Relaxed structures from a DFT study of the aqueous cleavage of the Si-O bond of Si(CH3)(OH)2-OSiH3 (a cluster model of a low-k organosilicate) by NH3; 3 further explicit waters

They can include metastable forms and fragments. Learned potentials proposed many of the starting structures.

The reactants' complex (1 C, 17 H, 1 N, 6 O and 2 Si atoms, singlet), relaxed in B3LYP-D4 in a continuum of water:
27
pbc="F F F"
C 2.833 -0.089 -1.935
Si 1.273 0.017 -0.934
O 0.294 -1.219 -1.471
O 1.486 -0.027 0.653
O 0.529 1.449 -1.361
Si -0.877 2.177 -1.763
N 0.503 -2.071 1.95
O -0.076 1.512 2.074
O -1.799 -1.795 0.246
O -2.511 0.533 1.419
H 2.618 -0.073 -3.016
H 3.383 -1.017 -1.71
H 3.498 0.761 -1.709
H -0.49 -1.44 -0.917
H 0.98 -1.229 1.431
H -1.297 3.107 -0.685
H -0.69 2.956 -3.013
H -1.957 1.179 -1.976
H 0.355 -1.849 2.939
H -0.411 -2.231 1.49
H 1.077 -2.916 1.883
H 0.559 0.966 1.503
H 0.049 2.43 1.794
H -2.147 -0.947 0.631
H -2.574 -2.311 -0.02
H -1.638 0.955 1.645
H -2.968 1.172 0.853

The products' complex (1 C, 17 H, 1 N, 6 O and 2 Si atoms, singlet), relaxed in B3LYP-D4 in a continuum of water:
27
pbc="F F F"
C 3.235 0.543 1.642
Si 1.5 0.427 1.057
O 1.26 -0.821 0.064
O 0.458 0.585 2.292
O -0.868 -1.113 -1.282
Si -0.867 -1.829 -2.734
N 1.165 1.917 0
O -2.129 0.575 1.731
O -1.468 1.393 -0.845
O -2.357 -1.976 0.727
H 3.932 0.567 0.79
H 3.484 -0.329 2.268
H 3.383 1.454 2.243
H 0.392 -0.952 -0.487
H -0.535 0.571 2.126
H 0.484 -2.352 -3.104
H -1.277 -0.892 -3.824
H -1.807 -2.988 -2.791
H 1.799 1.98 -0.807
H 1.252 2.802 0.516
H 0.188 1.877 -0.385
H -2.069 1.018 0.855
H -1.832 -2.631 1.211
H -1.307 0.435 -1.122
H -1.942 1.821 -1.573
H -1.789 -1.712 -0.057
H -2.285 -0.371 1.488

An intermediate (1 C, 17 H, 1 N, 6 O and 2 Si atoms, singlet), relaxed in B3LYP-D4 in a continuum of water:
27
pbc="F F F"
C 2.402 0.165 -1.036
Si 0.715 0.186 -0.225
O 0.326 -1.033 0.884
O -0.203 1.606 -0.264
O -0.25 -0.558 -1.492
Si -0.07 -1.309 -2.93
N 1.558 1.065 1.409
O -1.016 -0.433 3.216
O -2.378 1.382 1.575
O -2.949 -0.518 -0.515
H 3.106 -0.423 -0.423
H 2.803 1.189 -1.098
H 2.41 -0.257 -2.051
H -0.176 -1.753 0.476
H -1.532 -1.202 3.5
H 0.473 -0.39 -3.966
H -1.402 -1.789 -3.376
H 0.846 -2.477 -2.828
H 2.004 1.956 1.175
H 2.277 0.475 1.837
H 0.868 1.265 2.139
H -0.513 -0.738 2.423
H -0.792 1.637 -1.033
H -1.607 1.623 1.019
H -1.994 0.771 2.245
H -2.046 -0.559 -0.892
H -2.861 0.116 0.228

A reactant or product on its own (1 C, 7 H, 1 N, 2 O and 1 Si atoms, singlet), relaxed in B3LYP-D4 in a continuum of water:
12
pbc="F F F"
C 0.638 1.45 0.263
Si -0.188 -0.157 -0.127
N 0.136 -1.327 1.074
O -1.848 -0.079 -0.14
O 0.324 -0.533 -1.667
H 1.727 1.312 0.364
H 0.463 2.186 -0.538
H 0.256 1.866 1.208
H 1.091 -1.476 1.393
H -0.394 -2.196 1.105
H -2.264 0.345 -0.905
H 0.057 -1.391 -2.031
